Relaxed surfaces of Zr3B4Cd2 (P-3m1)

Miller indices refer to the conventional cell with roughly a = 3.2 Å, c = 14.4 Å. A slab's termination, or an adsorbate's site, needn't be the most stable one. Unless it was free, the lattice is the bulk crystal's, which may come from another functional.

A (01-13) slab (20 B, 10 Cd and 15 Zr atoms), relaxed in r2SCAN:
45
Lattice="3.1856 0 0 -1.5928 16.7335 0 0 0 26.0256" pbc="T T F"
Zr 0 9.648 7.545
Cd 1.593 6.822 7.661
B 1.593 11.294 7.908
Cd 0 4.141 8.167
Zr 1.593 13.8 8.373
B 0 15.676 8.353
B 0 11.818 8.543
Zr 1.593 1.35 8.817
B 1.593 16.192 8.945
B 0 12.765 10.098
Cd 0 8.118 10.179
Zr 1.593 10.817 10.214
B 0 0.482 10.509
Cd 1.593 5.587 10.574
Zr 0 15.237 10.76
B 1.593 13.255 10.865
Zr 0 2.915 11.082
B 1.593 0.995 11.256
B 1.593 14.227 12.455
Zr 0 12.324 12.583
B 1.593 2.005 12.802
Zr 0 0 13.013
Cd 0 7.083 12.986
Cd 1.593 9.65 13.039
B 0 14.728 13.224
Zr 1.593 4.41 13.442
B 0 2.507 13.571
B 0 15.739 14.77
Zr 1.593 13.819 14.944
B 0 3.479 15.16
Zr 1.593 1.497 15.266
Cd 0 11.146 15.451
B 1.593 16.251 15.517
Zr 0 5.916 15.812
Cd 1.593 8.615 15.846
B 1.593 3.968 15.927
B 0 0.542 17.081
Zr 0 15.383 17.209
B 1.593 4.916 17.483
B 1.593 1.058 17.673
Zr 0 2.934 17.652
Cd 1.593 12.592 17.859
B 0 5.439 18.118
Cd 0 9.911 18.365
Zr 1.593 7.085 18.481

A (01-13) slab (32 B, 16 Cd and 24 Zr atoms), relaxed in r2SCAN:
72
Lattice="3.1856 0 0 -1.5928 16.7335 0 0 0 33.2189" pbc="T T F"
Zr 0 9.694 7.464
Cd 1.593 6.877 7.761
B 1.593 11.371 7.753
Cd 0 4.226 8.317
Zr 1.593 13.897 8.298
B 0 15.785 8.336
B 0 11.902 8.388
Zr 1.593 1.445 8.905
B 1.593 16.285 8.94
B 0 12.821 9.973
Zr 1.593 10.879 10.057
Cd 0 8.174 10.213
B 0 0.52 10.559
Zr 0 15.266 10.726
Cd 1.593 5.622 10.755
B 1.593 13.29 10.758
Zr 0 2.922 11.231
B 1.593 1.002 11.335
Zr 0 12.29 12.442
B 1.593 14.207 12.38
Cd 1.593 9.589 12.812
B 1.593 1.95 12.922
Zr 1.593 16.688 13.054
Cd 0 7.001 13.15
B 0 14.685 13.168
Zr 1.593 4.335 13.641
B 0 2.418 13.71
Zr 1.593 13.682 14.813
B 0 15.615 14.754
Cd 0 11.017 15.247
B 0 3.343 15.303
Zr 1.593 1.347 15.42
B 1.593 16.087 15.538
Cd 1.593 8.401 15.558
Zr 0 5.74 16.022
B 1.593 3.812 16.092
B 0 0.282 17.127
Zr 0 15.087 17.197
B 1.593 4.74 17.681
Cd 1.593 12.426 17.661
Zr 0 2.746 17.799
B 1.593 0.751 17.916
Cd 0 9.81 17.972
Zr 1.593 7.145 18.406
B 0 5.212 18.465
B 1.593 1.675 19.509
Zr 1.593 16.492 19.578
B 0 6.142 20.051
Cd 0 13.826 20.068
Zr 1.593 4.14 20.165
B 0 2.143 20.297
Cd 1.593 11.238 20.406
B 1.593 6.62 20.838
Zr 0 8.537 20.777
B 0 3.092 21.883
Zr 1.593 1.172 21.988
Zr 0 5.561 22.493
B 1.593 7.537 22.461
Cd 1.593 15.205 22.463
B 1.593 3.574 22.66
Cd 0 12.653 23.006
B 0 8.006 23.246
Zr 1.593 9.948 23.162
Zr 0 2.649 24.314
B 1.593 4.542 24.279
B 0 8.925 24.831
B 0 5.042 24.883
Zr 1.593 6.93 24.921
Cd 0 16.601 24.902
B 1.593 9.457 25.466
Cd 1.593 13.95 25.458
Zr 0 11.133 25.755

A (11-20) slab (28 B, 14 Cd and 21 Zr atoms), relaxed in r2SCAN:
63
Lattice="5.5177 0 0 0 14.5434 0 0 0 24.5569" pbc="T T F"
Zr 0.02 3.207 7.378
Zr 5.498 11.336 7.378
Zr 0 0 7.475
B 1.872 1.751 7.572
B 3.653 1.761 7.564
B 1.865 12.782 7.564
B 3.646 12.793 7.572
Cd 1.84 6.045 7.66
Cd 3.678 8.498 7.66
Cd 4.673 5.942 8.902
Cd 0.845 8.601 8.902
Zr 2.754 3.447 9.016
Zr 2.764 11.096 9.016
Zr 2.759 0 9.055
B 4.607 1.75 9.093
B 0.911 1.755 9.096
B 0.91 12.794 9.093
B 4.606 12.788 9.096
Zr 0 0 10.693
B 1.841 1.786 10.685
B 3.679 1.797 10.683
Zr 0.008 3.453 10.654
Cd 1.849 6.052 10.738
Cd 3.669 8.492 10.738
Zr 5.509 11.09 10.654
B 1.839 12.746 10.683
B 3.677 12.757 10.685
Zr 2.759 0 12.278
B 0.923 1.796 12.278
B 4.597 1.791 12.278
Zr 2.762 3.475 12.278
Cd 4.647 5.991 12.278
Cd 0.871 8.553 12.278
Zr 2.756 11.069 12.278
B 4.595 12.748 12.278
B 0.921 12.752 12.278
Cd 1.849 6.052 13.819
Cd 3.669 8.492 13.819
Zr 0 0 13.864
B 1.841 1.786 13.872
B 3.679 1.797 13.873
Zr 0.008 3.453 13.903
Zr 5.509 11.09 13.903
B 1.839 12.746 13.873
B 3.677 12.757 13.872
Zr 2.759 0 15.502
B 4.607 1.75 15.464
B 0.911 1.755 15.461
Zr 2.754 3.447 15.541
Zr 2.764 11.096 15.541
B 0.91 12.794 15.464
B 4.606 12.788 15.461
Cd 4.673 5.942 15.655
Cd 0.845 8.601 15.655
Cd 1.84 6.045 16.897
Cd 3.678 8.498 16.897
B 1.872 1.751 16.984
B 3.653 1.761 16.993
B 1.865 12.782 16.993
B 3.646 12.793 16.984
Zr 0 0 17.082
Zr 0.02 3.207 17.179
Zr 5.498 11.336 17.179

A (11-23) slab (28 B, 14 Cd and 21 Zr atoms), relaxed in r2SCAN with the first 27 atoms held:
63
Lattice="5.5177 0 0 2.7588 15.3083 0 0 0 26.252" pbc="T T F"
B 3.678 11.136 11.059
B 7.357 11.13 11.057
Zr 5.518 1.318 11.186
Cd 6.437 6.595 11.243
Zr 5.518 12.822 11.613
Cd 1.839 3.741 11.982
Zr 2.759 9.019 12.04
B 3.678 14.515 12.169
B 7.357 14.508 12.167
B 4.598 10.633 12.57
B 6.437 10.639 12.572
Zr 2.759 0.82 12.699
Cd 3.678 6.098 12.757
Zr 2.759 12.325 13.126
Cd 4.598 3.244 13.495
Zr 5.518 8.522 13.553
B 4.598 14.011 13.68
B 6.437 14.018 13.682
B 1.839 10.135 14.083
B 3.678 10.142 14.085
Zr 5.518 0.323 14.212
Cd 6.437 5.601 14.27
Zr 5.518 11.828 14.639
Cd 1.839 2.747 15.009
Zr 2.759 8.024 15.066
B 3.678 13.52 15.195
B 7.357 13.514 15.193
Zr 5.552 10.808 7.517
B 3.658 12.121 8.099
B 7.39 12.127 8.101
Cd 6.539 7.635 8.342
Zr 5.519 13.849 8.572
Zr 2.779 10.081 8.997
Cd 2.005 4.803 9.094
B 0.884 0.185 9.231
B 4.631 0.185 9.235
Zr 2.747 1.642 9.486
Cd 3.791 7.14 9.581
B 4.611 11.673 9.559
B 6.438 11.679 9.566
Cd 4.705 4.21 10.15
Zr 2.761 13.344 10.063
Zr 5.514 9.557 10.505
B 4.605 15.001 10.666
B 6.427 15.013 10.67
B 4.608 9.638 15.582
B 6.43 9.649 15.586
Zr 5.521 15.093 15.747
Cd 3.571 5.132 16.102
Zr 2.757 11.306 16.189
Cd 4.485 2.202 16.671
B 4.598 12.971 16.686
B 6.425 12.977 16.693
Zr 5.53 7.7 16.766
B 1.875 9.157 17.021
B 3.646 9.157 17.017
Cd 6.271 4.539 17.158
Zr 2.738 14.569 17.255
Zr 5.516 10.801 17.68
Cd 1.738 1.707 17.91
B 3.646 12.523 18.151
B 7.378 12.53 18.153
Zr 5.483 13.842 18.735

A (11-22) slab (28 B, 14 Cd and 21 Zr atoms), relaxed in r2SCAN with the first 25 atoms held:
63
Lattice="5.5177 0 0 0 14.8882 0 0 0 26.3707" pbc="T T F"
Cd 4.598 4.869 11.091
Zr 0 13.525 11.356
Cd 0.92 7.292 11.622
B 1.839 0.37 11.736
B 3.678 0.377 11.738
Zr 0 2.036 12.101
Zr 2.759 9.785 12.168
B 4.598 11.444 12.531
B 0.92 11.451 12.533
Cd 1.839 4.528 12.647
Zr 2.759 13.184 12.912
Cd 3.678 6.952 13.178
B 0.92 0.036 13.294
B 4.598 0.029 13.292
Zr 2.759 1.695 13.657
Zr 0 9.444 13.724
B 1.839 11.103 14.087
B 3.678 11.11 14.089
Cd 4.598 4.188 14.203
Zr 0 12.843 14.468
Cd 0.92 6.611 14.734
B 1.839 14.577 14.848
B 3.678 14.584 14.85
Zr 0 1.355 15.213
Zr 2.759 9.103 15.28
Zr 0.042 11.078 7.494
B 1.878 12.449 7.934
B 3.659 12.441 7.935
Zr 0.007 14.211 8.223
Cd 0.981 8.023 8.621
B 1.867 1.014 8.693
B 3.654 1.03 8.688
Zr 0.019 2.486 8.825
Zr 2.781 10.503 9.043
B 0.924 12.163 9.44
B 4.614 12.155 9.432
Cd 1.813 5.194 9.522
Zr 2.765 13.872 9.758
Cd 3.75 7.607 9.926
B 0.909 0.696 10.186
B 4.607 0.693 10.181
Zr 2.751 2.363 10.465
Zr 5.514 10.153 10.596
B 1.844 11.782 10.978
B 3.682 11.785 10.979
Cd 1.878 3.852 15.628
B 0.913 10.775 15.633
B 4.607 10.763 15.631
Zr 2.76 12.478 16.054
B 0.905 14.207 16.389
B 4.606 14.203 16.392
Cd 3.459 6.336 16.675
Zr 2.742 0.944 16.815
Zr 0.005 8.951 16.994
B 1.873 10.424 17.109
B 3.642 10.424 17.103
Cd 4.422 3.406 17.495
Cd 0.613 5.813 17.618
Zr 0.002 12.126 17.598
B 1.868 13.871 17.879
B 3.648 13.88 17.884
Zr 0.011 0.363 18.378
Cd 1.605 3.166 18.567

A (11-22) slab (28 B, 14 Cd and 21 Zr atoms), relaxed in r2SCAN:
63
Lattice="5.5177 0 0 0 14.8882 0 0 0 25.8248" pbc="T T F"
Zr 0.007 10.845 7.572
B 1.856 12.207 7.981
B 3.633 12.196 7.981
Zr 5.514 13.969 8.178
Cd 4.381 5.263 8.347
B 1.876 0.795 8.546
B 3.656 0.789 8.544
Zr 0.002 2.26 8.558
Cd 0.631 7.861 8.667
Zr 2.738 10.304 9.161
Cd 1.611 5.022 9.279
B 0.901 11.983 9.497
B 4.59 11.975 9.49
Zr 2.756 13.709 9.731
B 0.921 0.562 10.054
B 4.615 0.556 10.056
Zr 2.773 2.25 10.229
Cd 3.475 7.499 10.193
Zr 5.477 10.036 10.738
B 1.825 11.668 11.051
B 3.66 11.676 11.053
Cd 4.514 4.75 11.199
Zr 5.516 13.447 11.35
B 1.854 0.328 11.626
B 3.69 0.337 11.627
Cd 0.808 7.25 11.713
Zr 0.03 1.977 11.877
Zr 2.727 9.736 12.357
Cd 1.835 4.502 12.464
B 0.907 11.407 12.621
B 4.579 11.403 12.622
Zr 2.759 13.184 12.912
B 0.939 0.078 13.202
B 4.611 0.073 13.204
Cd 3.683 6.978 13.361
Zr 2.791 1.744 13.468
Zr 5.488 9.503 13.947
Cd 4.709 4.23 14.112
B 1.828 11.143 14.197
B 3.664 11.152 14.199
Zr 0.002 12.921 14.475
Cd 1.004 6.73 14.625
B 1.857 14.693 14.772
B 3.692 14.7 14.774
Zr 0.04 1.444 15.087
Cd 2.043 3.981 15.631
Zr 2.744 9.23 15.596
B 0.902 10.924 15.769
B 4.596 10.918 15.771
Zr 2.761 12.659 16.094
B 0.927 14.393 16.334
B 4.617 14.385 16.328
Cd 3.906 6.458 16.545
Zr 2.78 1.176 16.664
Cd 4.886 3.619 17.158
Zr 5.516 9.22 17.267
B 1.862 10.691 17.281
B 3.641 10.685 17.278
Cd 1.136 6.217 17.478
Zr 0.004 12.399 17.647
B 1.885 14.172 17.844
B 3.662 14.161 17.844
Zr 5.51 0.635 18.253

A (11-21) slab (28 B, 14 Cd and 21 Zr atoms), relaxed in r2SCAN with the first 25 atoms held:
63
Lattice="5.5177 0 0 2.7588 14.6303 0 0 0 25.8133" pbc="T T F"
Zr 2.759 10.477 10.944
B 4.598 12.166 11.129
B 6.437 12.173 11.13
Zr 2.759 13.937 11.323
B 1.839 1.07 11.517
B 3.678 1.077 11.517
Zr 5.518 2.766 11.702
Cd 1.839 5.302 11.98
Cd 3.678 7.768 12.25
Zr 5.518 10.304 12.528
B 3.678 11.999 12.713
B 7.357 11.992 12.713
Zr 5.518 13.763 12.907
B 0.92 0.904 13.101
B 4.598 0.897 13.1
Zr 2.759 2.592 13.286
Cd 4.598 5.128 13.563
Cd 6.437 7.594 13.833
Zr 2.759 10.13 14.111
B 4.598 11.819 14.296
B 6.437 11.826 14.297
Zr 2.759 13.59 14.49
B 1.839 0.724 14.683
B 3.678 0.731 14.684
Zr 5.518 2.419 14.869
Zr 2.745 11.084 7.713
Cd 6.538 8.237 7.798
B 4.624 12.508 8.036
B 6.405 12.516 8.04
Zr 2.76 14.28 8.132
B 1.875 1.384 8.422
B 3.656 1.394 8.413
Zr 5.543 2.849 8.375
Cd 1.9 5.604 8.801
Cd 3.743 8.136 8.973
Zr 5.526 10.691 9.318
B 3.669 12.364 9.557
B 7.367 12.36 9.559
Zr 5.519 14.112 9.702
B 0.911 1.227 9.939
B 4.61 1.222 9.933
Zr 2.759 2.908 10.047
Cd 4.687 5.433 10.102
Cd 6.425 7.922 10.8
Cd 1.851 4.975 15.013
Cd 3.59 7.463 15.711
Zr 5.518 9.988 15.767
B 3.666 11.674 15.881
B 7.365 11.669 15.874
Zr 5.517 13.415 16.112
B 0.909 0.537 16.254
B 4.607 0.532 16.257
Zr 2.751 2.205 16.495
Cd 4.533 4.76 16.84
Cd 6.376 7.292 17.013
Zr 2.734 10.048 17.439
B 4.621 11.502 17.4
B 6.402 11.512 17.392
Zr 2.758 13.246 17.682
B 1.872 0.38 17.773
B 3.652 0.388 17.778
Cd 1.739 4.659 18.015
Zr 5.532 1.812 18.1

A (10-14) slab (20 B, 10 Cd and 15 Zr atoms), relaxed in r2SCAN:
45
Lattice="3.1856 0 0 0 18.2562 0 0 0 24.576" pbc="T T F"
Zr 0 2.627 7.619
Cd 0 5.84 7.613
B 1.593 0.937 7.782
B 0 14.807 7.764
Cd 0 8.993 7.917
Zr 0 12.354 8.018
Zr 1.593 16.684 8.019
B 1.593 14.224 8.278
B 0 0.386 8.381
B 1.593 13.046 9.762
B 0 17.525 9.824
Cd 1.593 4.228 9.853
Cd 1.593 7.328 9.95
Zr 1.593 10.564 10.059
Zr 1.593 1.197 10.16
Zr 0 14.994 10.211
B 0 12.46 10.45
B 1.593 16.962 10.541
B 0 11.275 11.865
B 1.593 15.814 12.007
Cd 0 5.621 12.115
Zr 0 8.806 12.213
Zr 1.593 13.253 12.288
Zr 0 17.701 12.363
Cd 0 2.629 12.461
B 1.593 10.692 12.569
B 0 15.232 12.711
B 1.593 9.544 14.035
B 0 14.047 14.126
Zr 1.593 7.053 14.416
Zr 0 11.512 14.366
Zr 1.593 15.943 14.517
Cd 1.593 0.923 14.626
Cd 1.593 4.023 14.723
B 0 8.982 14.752
B 1.593 13.461 14.814
B 0 7.864 16.195
B 1.593 12.282 16.298
Zr 1.593 9.823 16.557
Zr 0 14.153 16.558
Cd 0 17.514 16.659
B 1.593 7.313 16.794
B 0 11.699 16.812
Cd 0 2.41 16.963
Zr 0 5.623 16.957

A (21-32) slab (40 B, 20 Cd and 30 Zr atoms), relaxed in r2SCAN:
90
Lattice="8.4284 0 0 -2.4081 14.6921 0 0 0 25.366" pbc="T T F"
Zr 0.071 3.045 7.393
B 1.921 1.815 7.808
B 3.602 1.669 8.054
Zr 3.022 14.642 8.107
Cd 6.636 8.429 8.16
Cd 1.842 5.88 8.336
B 4.906 12.871 8.383
Zr 5.461 3.161 8.458
Zr -0.052 11.231 8.494
B -1.871 12.752 8.545
B 7.245 1.608 8.751
Cd 7.39 5.658 8.796
Cd 3.689 8.28 9.04
B 0.622 1.56 9.068
Zr -0.006 14.442 9.063
B 1.802 12.702 9.173
B 3.584 12.58 9.41
Zr 5.417 10.873 9.52
Zr 2.449 3.194 9.593
B 4.232 1.42 9.713
Cd 0.687 8.248 9.729
B 6.03 1.394 10.041
Cd 4.518 5.59 10.081
Zr 5.433 14.328 10.141
B -1.203 12.478 10.195
Zr 2.386 10.724 10.536
B 0.6 12.455 10.509
Zr 7.828 3.047 10.624
B 1.22 1.311 10.739
B 3.02 1.251 11.075
Cd 6.073 7.97 11.053
B 4.214 12.294 11.205
Zr 2.419 14.128 11.153
Cd 1.209 5.511 11.362
B 6.014 12.235 11.545
Zr -0.587 10.525 11.58
Zr 4.832 2.856 11.662
B 6.631 1.155 11.781
Cd 2.977 7.871 12.006
B 0.006 1.106 12.11
B 1.2 12.13 12.224
Zr -0.601 13.961 12.168
Cd 6.621 5.295 12.414
Zr 4.794 10.356 12.631
B 3.006 12.081 12.558
Zr 1.829 2.708 12.735
B 3.617 0.983 12.808
Cd 0.001 7.769 12.952
B 5.422 0.935 13.142
Zr 4.815 13.796 13.198
B -1.812 11.958 13.256
Cd 3.646 5.193 13.36
B -0.009 11.909 13.585
Zr 1.791 10.208 13.704
B 0.608 0.829 13.821
Zr 7.209 2.539 13.786
Cd 5.413 7.553 14.004
B 2.408 0.77 14.161
Zr 1.795 13.629 14.214
Cd 0.55 5.094 14.313
B 3.602 11.813 14.291
B 5.402 11.753 14.627
Zr -1.206 10.017 14.742
Zr 4.236 2.34 14.83
B 6.022 0.609 14.857
B 7.825 0.586 15.171
Zr -1.219 13.429 15.225
Cd 2.105 7.474 15.285
B 0.593 11.67 15.325
Cd 5.935 4.816 15.637
B 2.39 11.644 15.653
Zr 1.205 2.191 15.846
Zr 4.173 9.87 15.773
B 3.039 0.484 15.956
B 4.821 0.362 16.193
Cd 2.934 4.784 16.326
B 6 11.504 16.298
Zr 4.22 13.314 16.303
Cd -0.768 7.406 16.57
B -0.623 11.456 16.615
B 0.065 0.312 16.821
Zr 6.674 1.833 16.872
Zr 1.162 9.903 16.908
B 1.717 0.193 16.983
Cd 4.78 7.184 17.03
Cd -0.014 4.635 17.206
B 3.021 11.395 17.312
Zr 1.192 13.114 17.259
B 4.701 11.249 17.558
Zr 6.551 10.019 17.973

A (12-33) slab (44 B, 22 Cd and 33 Zr atoms), relaxed in r2SCAN:
99
Lattice="8.4284 0 0 -0.602 14.876 0 0 0 25.8042" pbc="T T F"
Zr -0.013 11.169 7.407
B 1.896 12.426 7.712
Cd 6.568 8.385 7.751
Zr 5.419 14.321 7.893
B 7.923 1.25 8.028
Zr 3.023 2.884 8.04
Cd 4.712 5.72 8.016
B 3.582 12.61 7.966
B 1.149 1.388 8.176
Zr 5.424 11.111 8.455
Cd 1.803 5.859 8.682
Cd 3.6 8.429 8.668
B 7.223 12.698 8.655
B 4.817 1.441 8.826
Zr 2.399 14.582 8.822
B 0.608 12.786 8.947
B 6.602 1.585 9.051
Zr 0.008 3.293 9.054
Cd 0.634 8.639 9.334
Zr 2.428 11.198 9.594
B 4.223 12.957 9.606
Cd 7.255 6.154 9.723
B 1.811 1.75 9.811
B 6.019 13.017 9.924
Zr -0.592 14.789 9.891
Zr 5.386 3.529 10.033
B 3.613 1.801 10.136
Zr 7.83 11.405 10.614
B 1.213 13.153 10.604
B 7.226 2.001 10.806
Cd 5.962 8.882 10.802
Zr 5.428 0.174 10.894
B 3.014 13.249 10.94
Cd 4.198 6.404 10.997
B 0.596 2.095 11.14
Zr 2.425 3.809 11.057
B 6.627 13.374 11.641
Zr 4.81 11.658 11.668
B 4.209 2.238 11.816
Cd 1.169 6.62 11.824
Cd 2.926 9.096 11.803
Zr 2.408 0.416 11.904
B 0.002 13.464 11.959
B 6.018 2.326 12.142
Zr 7.815 4.06 12.102
B 3.613 13.629 12.644
Zr 1.806 11.909 12.691
B 1.199 2.49 12.823
Cd -0.001 9.318 12.806
Zr 7.826 0.658 12.902
Cd 6.623 6.874 12.999
B 5.423 13.702 12.981
Zr 4.816 4.283 13.113
B 3.009 2.563 13.16
Zr 7.235 12.132 13.702
B 0.604 13.866 13.662
B 6.62 2.727 13.845
Zr 4.816 0.9 13.9
Cd 3.696 7.095 14.001
Cd 5.453 9.571 13.98
B 2.413 13.954 13.988
Zr 1.812 4.533 14.136
B -0.004 2.818 14.163
Zr 4.197 12.382 14.747
B 6.026 14.097 14.665
Cd 2.424 9.787 14.807
Zr 1.796 1.142 14.91
B 3.608 2.943 14.865
Cd 0.66 7.31 15.002
B 7.825 14.191 14.998
B 5.41 3.038 15.2
Zr 7.221 4.787 15.19
B 3.009 14.391 15.668
Zr 1.236 12.663 15.771
Zr 7.214 1.403 15.913
B 0.603 3.174 15.88
B 4.811 14.441 15.993
Cd 7.796 10.038 16.081
B 2.399 3.235 16.199
Zr 4.195 4.994 16.21
Cd 5.988 7.553 16.47
Zr 6.614 12.898 16.75
B 0.02 14.606 16.753
B 6.014 3.405 16.857
Zr 4.224 1.61 16.982
B 1.806 14.751 16.978
B 7.828 3.494 17.149
Cd 3.022 7.763 17.136
Cd 4.819 10.333 17.122
Zr 1.199 5.081 17.35
B 5.474 14.803 17.628
B 7.73 0.065 17.776
B 3.04 3.582 17.838
Cd 1.91 10.472 17.788
Zr 3.599 13.307 17.764
Zr 1.203 1.871 17.911
B 4.726 3.765 18.092
Cd 0.055 7.807 18.053
Zr 6.636 5.022 18.397

A (10-15) slab (24 B, 12 Cd and 18 Zr atoms), relaxed in r2SCAN with the first 20 atoms held:
54
Lattice="3.1856 0 0 1.5928 20.0447 0 0 0 26.6373" pbc="T T F"
Cd 1.593 18.092 11.131
Cd 3.186 1.113 11.503
B 3.186 6.728 11.759
Zr 3.186 4.23 11.925
B 1.593 11.207 12.205
Zr 1.593 8.653 12.318
B 1.593 6.1 12.431
Zr 3.186 13.077 12.711
B 3.186 10.579 12.877
Cd 3.186 16.194 13.132
Cd 3.186 19.259 13.505
B 1.593 4.829 13.761
Zr 1.593 2.331 13.926
B 3.186 9.308 14.206
Zr 3.186 6.755 14.319
B 3.186 4.202 14.433
Zr 1.593 11.178 14.713
B 1.593 8.68 14.878
Cd 1.593 14.295 15.134
Cd 1.593 17.361 15.507
Cd 3.185 4.832 7.705
B 3.186 10.598 7.924
Zr 3.186 8.123 7.99
Zr 1.593 12.461 8.332
B 1.593 9.972 8.388
B 1.593 15.046 8.352
Zr 3.186 16.763 8.544
B 3.186 14.401 8.855
Cd 3.185 19.935 8.987
Cd 1.592 2.896 9.467
B 1.593 8.663 9.782
Zr 1.593 6.17 9.892
B 3.186 13.124 10.19
B 3.186 8.025 10.431
Zr 3.186 10.57 10.367
Zr 1.593 15.005 10.736
B 1.593 12.492 10.852
B 3.185 2.917 15.785
Zr 3.185 0.403 15.902
B 1.593 7.383 16.206
Zr 1.593 4.838 16.27
B 1.593 2.284 16.447
Zr 3.186 9.238 16.745
B 3.186 6.746 16.855
Cd 3.186 12.513 17.17
Cd 3.186 15.518 17.65
B 1.592 1.007 17.782
Zr 3.185 18.689 18.093
B 3.185 5.436 18.25
B 3.185 0.362 18.285
Zr 3.185 2.947 18.306
Zr 1.593 7.285 18.648
B 1.593 4.81 18.713
Cd 1.593 10.576 18.932
